Relaxed surfaces of Ba2MgTeO6 (Fm-3m)

Miller indices refer to the conventional cell with roughly a = 8.1 Å. A slab's termination, or an adsorbate's site, needn't be the most stable one. Unless it was free, the lattice is the bulk crystal's, which may come from another functional.

A (310) slab (16 Ba, 8 Mg, 48 O and 8 Te atoms), relaxed in r2SCAN:
80
Lattice="8.1377 0 0 0 12.8668 0 0 0 26.033" pbc="T T F"
O 0 6.056 7.888
O 4.069 12.43 8.101
Ba 2.2 1.343 8.619
Ba 5.938 1.343 8.619
O 1.963 7.741 8.58
O 6.175 7.741 8.58
Te 0 7.733 8.683
Mg 4.069 8.053 8.733
O 4.069 3.135 9.048
O 0 9.57 9.135
O 0 3.114 9.195
O 4.069 9.817 9.349
Ba 2.027 5.066 9.655
Ba 6.111 5.066 9.655
Te 4.069 11.641 9.814
O 2.102 11.7 9.901
O 6.035 11.7 9.901
Mg 0 11.509 10
O 0 0.692 10.348
O 4.069 6.961 10.398
O 4.069 0.601 10.545
O 0 7.138 10.464
Te 0 2.534 11.026
O 1.936 2.541 11.047
O 6.202 2.541 11.047
Mg 4.069 2.617 11.035
Ba 2.042 9.08 11.12
Ba 6.096 9.08 11.12
O 0 4.395 11.603
O 4.069 4.586 11.701
O 4.069 11.026 11.701
O 0 10.885 11.899
O 2.139 6.416 12.278
Te 4.069 6.417 12.278
O 5.999 6.416 12.278
Ba 2.062 0.018 12.419
Ba 6.076 0.018 12.419
Mg 0 6.386 12.363
O 0 1.91 12.854
O 4.069 8.262 12.868
O 4.069 1.95 13.179
O 0 8.465 13.165
Ba 2.007 3.842 13.614
Ba 6.131 3.842 13.614
Mg 4.069 10.341 13.67
Te 0 10.31 13.755
O 1.93 10.311 13.755
O 6.207 10.311 13.755
O 4.069 5.842 14.134
O 0 5.701 14.332
O 0 12.141 14.332
O 4.069 12.332 14.43
Ba 2.027 7.647 14.913
Ba 6.111 7.647 14.913
Mg 0 1.243 14.998
O 2.133 1.319 14.986
Te 4.069 1.326 15.007
O 6.005 1.319 14.986
O 0 3.259 15.488
O 4.069 9.588 15.569
O 0 9.766 15.635
O 4.069 3.168 15.685
Mg 4.069 5.218 16.033
O 1.967 5.027 16.132
O 6.171 5.027 16.132
Te 0 5.086 16.219
Ba 2.042 11.661 16.378
Ba 6.096 11.661 16.378
O 0 6.91 16.684
O 4.069 0.746 16.838
O 4.069 7.157 16.898
O 0 0.725 16.985
Mg 0 8.673 17.3
Te 4.069 8.994 17.35
Ba 1.869 2.517 17.414
Ba 6.269 2.517 17.414
O 2.106 8.986 17.453
O 6.032 8.986 17.453
O 0 4.297 17.932
O 4.069 10.671 18.145

A (111) slab (12 Ba, 6 Mg, 36 O and 6 Te atoms), relaxed in r2SCAN:
60
Lattice="5.7542 0 0 0 9.9666 0 0 0 29.8948" pbc="T T F"
Mg 0 3.336 8.476
O 1.529 4.195 9.007
O 4.225 4.195 9.007
Ba 2.877 1.444 9.137
O 0 1.6 9.092
Ba 0 6.848 9.07
O 2.877 6.562 9.159
O 1.369 9.21 9.222
O 4.385 9.21 9.222
Te 2.877 4.993 10.16
Te 0 0.008 10.257
O 2.877 3.379 11.244
O 1.476 5.726 11.327
O 4.278 5.726 11.327
Ba 2.877 8.271 11.333
O 1.36 0.858 11.375
O 4.394 0.858 11.375
O 0 8.39 11.421
Ba 0 3.344 11.54
Mg 2.877 1.642 12.608
Mg 0 6.658 12.584
Ba 2.877 5.006 13.742
O 1.375 2.545 13.823
O 4.379 2.545 13.823
O 0 4.91 13.839
O 1.507 7.502 13.834
O 4.247 7.502 13.834
Ba 0 9.946 13.77
O 2.877 9.89 13.826
Te 0 3.322 14.947
Te 2.877 8.305 14.947
O 0 1.735 16.056
O 1.375 4.099 16.072
O 4.379 4.099 16.072
Ba 0 6.665 16.124
O 2.877 6.721 16.068
O 1.507 9.109 16.06
O 4.247 9.109 16.06
Ba 2.877 1.638 16.152
Mg 2.877 5.002 17.286
Mg 0 9.953 17.311
Ba 0 3.301 18.355
O 1.36 5.787 18.52
O 4.394 5.787 18.52
O 0 8.221 18.474
O 1.476 0.918 18.568
O 4.278 0.918 18.568
Ba 2.877 8.34 18.562
O 2.877 3.265 18.651
Te 0 6.636 19.638
Te 2.877 1.651 19.735
O 2.877 0.082 20.736
O 1.369 7.401 20.673
O 4.385 7.401 20.673
O 0 5.045 20.802
Ba 2.877 5.201 20.757
Ba 0 9.763 20.825
O 1.529 2.45 20.888
O 4.225 2.45 20.888
Mg 0 3.308 21.419

A (110) slab (8 Ba, 4 Mg, 24 O and 4 Te atoms), relaxed in r2SCAN:
40
Lattice="5.7542 0 0 0 8.1377 0 0 0 27.1733" pbc="T T F"
O 1.436 0 8.036
O 4.318 0 8.036
Te 0 0 9.209
Ba 2.877 1.863 9.175
Ba 2.877 6.275 9.175
O 0 2.045 9.312
O 0 6.092 9.312
Mg 0 4.069 9.63
O 1.353 0 10.685
O 4.401 0 10.685
O 1.559 4.069 10.73
O 4.195 4.069 10.73
Mg 2.877 0 12.149
O 2.877 2.134 12.121
Te 2.877 4.069 12.126
O 2.877 6.004 12.121
Ba 0 1.977 12.153
Ba 0 6.161 12.153
O 1.496 4.069 13.48
O 4.258 4.069 13.48
O 1.381 0 13.693
O 4.373 0 13.693
Te 0 0 15.047
Ba 2.877 2.092 15.021
Mg 0 4.069 15.024
Ba 2.877 6.046 15.021
O 0 1.935 15.052
O 0 6.203 15.052
O 1.318 0 16.443
O 4.436 0 16.443
O 1.524 4.069 16.489
O 4.23 4.069 16.489
Mg 2.877 0 17.543
O 2.877 2.023 17.861
O 2.877 6.114 17.861
Ba 0 2.206 17.999
Te 2.877 4.069 17.964
Ba 0 5.932 17.999
O 1.441 4.069 19.137
O 4.313 4.069 19.137

A (311) slab (20 Ba, 10 Mg, 60 O and 10 Te atoms), relaxed in r2SCAN:
100
Lattice="5.7542 0 0 0 19.0845 0 0 0 28.068" pbc="T T F"
Te 0 0.739 7.575
O 0.764 10.851 8.369
O 4.99 10.851 8.369
O 1.455 1.423 8.498
O 4.299 1.423 8.498
Ba 0 15.563 8.503
O 0 18.178 8.461
O 2.877 15.748 8.591
O 0 6.158 8.69
Ba 2.877 6.307 8.677
Mg 2.877 2.707 9.32
Mg 0 12.324 9.384
Ba 0 8.726 9.629
O 2.877 8.515 9.675
O 1.466 13.629 9.686
O 4.288 13.629 9.686
Ba 2.877 18.226 9.693
O 1.421 4.02 9.78
O 4.333 4.02 9.78
Te 0 5.218 10.335
Ba 2.877 11.005 10.273
Te 2.877 14.818 10.262
O 1.464 16.104 10.843
O 4.29 16.104 10.843
O 2.877 1.707 11.044
Ba 0 1.847 11.012
O 1.374 6.403 11.048
O 4.38 6.403 11.048
O 0 11.354 11.1
Mg 2.877 7.869 11.546
Mg 0 17.256 11.769
O 2.877 14.037 12.013
O 0 4.303 12.096
O 1.493 18.719 12.076
O 4.262 18.719 12.076
Ba 2.877 4.395 12.229
O 1.362 9.237 12.183
O 4.392 9.237 12.183
Ba 0 13.883 12.228
Te 2.877 0.835 12.767
Te 0 10.465 12.781
O 1.506 2.062 13.381
O 4.249 2.062 13.381
Ba 0 6.97 13.361
O 1.36 11.672 13.451
O 4.394 11.672 13.451
Ba 2.877 16.412 13.486
O 0 16.454 13.548
O 2.877 6.997 13.602
Mg 0 3.47 14.034
Mg 2.877 13.012 14.034
O 0 9.57 14.52
O 2.877 19.027 14.466
Ba 2.877 9.612 14.582
O 1.36 14.352 14.617
O 4.394 14.352 14.617
O 1.506 4.878 14.687
O 4.249 4.878 14.687
Ba 0 19.055 14.707
Te 2.877 6.104 15.301
Te 0 15.559 15.287
Ba 2.877 2.544 15.839
Ba 0 12.141 15.84
O 1.362 16.788 15.885
O 4.392 16.788 15.885
O 0 2.637 15.972
O 1.493 7.306 15.992
O 4.262 7.306 15.992
O 2.877 11.987 16.055
Mg 0 8.768 16.299
Mg 2.877 18.155 16.522
O 1.374 0.537 17.02
O 4.38 0.537 17.02
O 2.877 5.233 17.024
O 0 14.67 16.968
Ba 0 5.093 17.056
O 1.464 9.92 17.225
O 4.29 9.92 17.225
Te 0 1.722 17.733
Te 2.877 11.207 17.806
Ba 2.877 15.02 17.795
O 1.421 2.92 18.288
O 4.333 2.92 18.288
Ba 2.877 7.798 18.375
O 1.466 12.395 18.382
O 4.288 12.395 18.382
Ba 0 17.298 18.439
O 2.877 17.51 18.393
Mg 2.877 4.233 18.748
Mg 0 13.7 18.684
Ba 2.877 0.633 19.391
O 0 0.781 19.378
O 2.877 10.276 19.477
O 1.455 5.517 19.57
O 4.299 5.517 19.57
O 0 7.846 19.607
Ba 0 10.462 19.565
O 0.764 15.173 19.699
O 4.99 15.173 19.699
Te 0 6.201 20.493

A (210) slab (12 Ba, 6 Mg, 36 O and 6 Te atoms), relaxed in r2SCAN with the first 30 atoms held:
60
Lattice="8.1377 0 0 -4.0688 9.0982 0 0 0 27.4994" pbc="T T F"
O 0 3.554 11.454
O 4.069 3.725 11.539
Ba -2.034 8.188 11.497
Ba 2.034 8.188 11.497
O 0 0.953 12.321
O -2.13 5.459 12.406
Mg 0 5.459 12.406
O 2.13 5.459 12.406
Te 4.069 5.459 12.406
O 4.069 0.867 12.492
Ba 2.034 2.729 13.316
Ba 6.103 2.729 13.316
O 4.069 7.193 13.273
O 0 7.364 13.359
O 4.069 4.592 14.141
Mg 0 0 14.226
O 2.13 0 14.226
Te 4.069 0 14.226
O 6.008 0 14.226
O 0 4.506 14.311
O 4.069 1.734 15.093
Ba -2.034 6.369 15.136
Ba 2.034 6.369 15.136
O 0 1.905 15.179
Te 0 3.639 16.046
O 1.939 3.639 16.046
Mg 4.069 3.639 16.046
O 6.199 3.639 16.046
O 0 8.231 15.96
O 4.069 8.146 16.131
O 0 5.675 7.871
O -1.966 7.214 8.832
O 1.966 7.214 8.832
O 0 2.763 8.947
Te 0 7.217 8.886
Mg 4.069 7.494 9.024
Ba -1.899 4.455 9.625
Ba 1.899 4.455 9.625
O 0 8.956 9.613
O 0 0.057 9.858
Te 0 1.804 10.552
O 1.989 1.864 10.646
O 6.149 1.864 10.646
O 0 6.333 10.563
O 4.069 6.264 10.615
Mg 4.069 1.678 10.724
O 4.069 5.59 16.91
O 0 5.347 16.955
Ba 1.974 0.939 17.054
Ba 6.164 0.939 17.054
Mg 0 7.158 17.561
O 0 2.827 17.776
O -2.016 7.229 17.86
O 2.016 7.229 17.86
Te 4.069 7.29 17.933
O 4.069 2.852 17.956
Ba 2.218 4.471 18.649
Ba 5.919 4.471 18.649
O 4.069 9.004 18.649
O 4.069 6.179 19.464

A (310) slab (16 Ba, 8 Mg, 48 O and 8 Te atoms), relaxed in r2SCAN with the first 34 atoms held:
80
Lattice="8.1377 0 0 0 12.8668 0 0 0 27.2592" pbc="T T F"
O 4.069 10.967 11.639
O 0 4.413 11.7
O 4.069 4.594 11.76
O 0 10.907 11.82
Ba 2.034 0 12.373
Ba 6.103 0 12.373
Mg 0 6.433 12.373
O 2.13 6.433 12.373
Te 4.069 6.433 12.373
O 6.008 6.433 12.373
O 0 1.96 12.926
O 4.069 8.273 12.986
O 0 8.454 13.047
O 4.069 1.9 13.107
Ba 2.034 3.86 13.66
Ba 6.103 3.86 13.66
Te 0 10.293 13.66
O 1.939 10.293 13.66
Mg 4.069 10.293 13.66
O 6.199 10.293 13.66
O 4.069 5.82 14.213
O 0 12.133 14.273
O 4.069 12.314 14.333
O 0 5.76 14.394
Mg 0 1.287 14.947
O 2.13 1.287 14.947
Te 4.069 1.287 14.947
O 6.008 1.287 14.947
Ba 2.034 7.72 14.947
Ba 6.103 7.72 14.947
O 0 9.68 15.499
O 4.069 3.126 15.56
O 0 3.307 15.62
O 4.069 9.62 15.68
O 0 6.066 7.861
O 1.971 7.725 8.608
O 6.167 7.725 8.608
Te 0 7.734 8.653
Mg 4.069 8.036 8.744
O 0 9.558 9.141
O 4.069 9.891 9.147
O 0 3.27 9.324
Ba 1.882 5.053 9.772
Ba 6.256 5.053 9.772
O 2.17 11.631 9.781
O 5.967 11.631 9.781
Te 4.069 11.624 9.891
Mg 0 11.669 9.858
O 4.069 0.572 10.398
O 0 7.084 10.435
O 4.069 7.032 10.492
O 0 0.661 10.589
Te 0 2.512 11.037
O 1.982 2.625 11.14
O 6.156 2.625 11.14
Ba 2.022 9.053 11.086
Ba 6.116 9.053 11.086
Mg 4.069 2.444 11.232
Te 0 5.116 16.235
O 1.932 5.131 16.238
Mg 4.069 5.095 16.243
O 6.206 5.131 16.238
Ba 2.07 11.644 16.346
Ba 6.067 11.644 16.346
O 4.069 0.734 16.781
O 4.069 7.186 16.805
O 0 6.92 16.938
O 0 0.735 16.957
Mg 0 8.823 17.233
Ba 1.972 2.501 17.43
Ba 6.165 2.501 17.43
O 2.014 8.938 17.518
O 6.124 8.938 17.518
Te 4.069 9.019 17.579
O 0 4.477 18.065
O 4.069 10.811 18.063
O 4.069 4.629 18.24
Ba 2.226 6.318 18.678
Ba 5.911 6.318 18.678
O 4.069 8.124 19.251

A (511) slab (28 Ba, 14 Mg, 84 O and 14 Te atoms), relaxed in r2SCAN:
140
Lattice="11.5084 0 0 -2.8771 14.9498 0 0 0 26.7627" pbc="T T F"
Mg 5.755 1.696 8.28
O 4.173 2.613 8.318
O 7.333 2.618 8.313
O 1.597 2.731 8.273
O 9.91 2.733 8.27
O 2.885 10.073 8.404
O 8.624 10.081 8.41
Ba -0.011 10.16 8.427
Ba 5.765 10.173 8.411
Te 2.869 3.924 8.863
Te 8.638 3.927 8.86
O -0.024 12.694 9.004
O 5.779 12.695 8.991
O 4.257 5.191 9.055
O 7.251 5.194 9.053
O 1.551 5.268 9.162
O 9.957 5.269 9.159
Ba 2.871 12.651 9.16
Ba 8.635 12.692 9.169
Mg -0.001 6.585 9.59
Mg 5.755 6.605 9.568
Ba 2.742 0.451 9.741
Ba 8.765 0.453 9.732
O 5.758 0.457 9.762
O -1.431 8.146 9.848
O 1.43 8.147 9.849
O 4.325 8.129 9.84
O 7.185 8.129 9.839
O -0.004 0.429 9.987
Te 2.881 9.378 10.182
Te 8.627 9.38 10.187
Ba -0.002 3.247 10.476
O 1.528 10.735 10.644
O 4.249 10.727 10.643
O 2.911 3.36 10.659
O 8.596 3.364 10.656
O -1.526 10.728 10.653
O 7.258 10.72 10.652
Ba 5.755 3.398 10.765
Mg -0.011 12.206 10.987
Mg 5.763 12.212 10.971
Ba 2.855 6.155 11.424
Ba 8.654 6.154 11.423
O 1.527 13.648 11.376
O 4.237 13.643 11.374
O 5.755 6.045 11.509
O 0 6.065 11.525
O -1.515 13.6 11.488
O 7.255 13.596 11.486
Te 5.76 0.004 11.762
Te 8.625 14.928 11.849
O 4.391 1.323 12.067
O 7.128 1.322 12.062
O 8.617 8.848 12.083
O 2.892 8.855 12.081
O 1.382 1.3 12.177
O 10.114 1.299 12.174
Ba 0.001 8.879 12.202
Ba 5.754 8.895 12.189
Mg 2.834 2.77 12.621
Mg 8.672 2.768 12.619
O 1.368 4.221 13.013
O 4.394 4.217 13.021
O 7.114 4.216 13.022
O 10.14 4.22 13.013
Ba 2.885 11.615 12.981
Ba 8.623 11.605 12.99
O 0.018 11.599 13.055
O 5.739 11.578 13.136
Te 0 5.537 13.381
Te 5.754 5.537 13.381
O 2.893 14.446 13.627
O 1.368 6.854 13.75
O 4.394 6.858 13.741
O 7.114 6.856 13.742
O 10.14 6.852 13.75
O 8.614 14.424 13.707
Ba 0.008 14.418 13.772
Ba 5.747 14.408 13.782
Mg 2.836 8.306 14.144
Mg 8.674 8.304 14.141
Ba -0.001 2.195 14.561
Ba 5.754 2.179 14.574
O -1.382 9.774 14.585
O 1.394 9.775 14.589
O 2.892 2.226 14.68
O 8.616 2.219 14.682
O 4.38 9.752 14.7
O 7.117 9.751 14.695
Te 0.006 11.096 14.913
Te 5.749 11.07 15
O 0 5.009 15.238
Ba 2.855 4.92 15.34
Ba 8.654 4.919 15.339
O 5.754 5.029 15.254
O -1.363 12.423 15.275
O 1.376 12.428 15.277
O 4.394 12.381 15.388
O 7.104 12.376 15.386
Mg 2.868 13.812 15.791
Mg 8.642 13.818 15.776
Ba 5.754 7.675 15.998
O 1.526 0.346 16.11
O 7.26 0.347 16.119
O 9.981 0.339 16.119
O 4.25 0.354 16.111
O 2.912 7.71 16.107
O 8.598 7.713 16.104
Ba 0.002 7.827 16.287
Te 2.881 1.694 16.576
Te 8.627 1.696 16.58
O 0.004 10.645 16.776
O 1.431 2.927 16.915
O 4.324 2.945 16.924
O 7.183 2.945 16.922
O 10.078 2.927 16.913
Ba 2.744 10.621 17.031
O 5.75 10.617 17
Ba 8.766 10.623 17.022
Mg 0.001 4.489 17.172
Mg 5.753 4.469 17.194
O 1.551 5.804 17.604
O 9.957 5.806 17.601
Ba -0.003 13.332 17.593
Ba 5.76 13.373 17.602
O 4.257 5.88 17.71
O 7.252 5.883 17.707
O 2.852 13.329 17.772
O 8.655 13.33 17.758
Te 2.87 7.147 17.902
Te 8.639 7.149 17.9
Ba 0.011 0.914 18.335
Ba 5.743 0.901 18.352
O 2.885 0.993 18.352
O 8.623 1.001 18.359
O 4.175 8.456 18.45
O 7.335 8.461 18.445
O -1.597 8.343 18.49
O 1.599 8.341 18.493
Mg 5.754 9.378 18.483
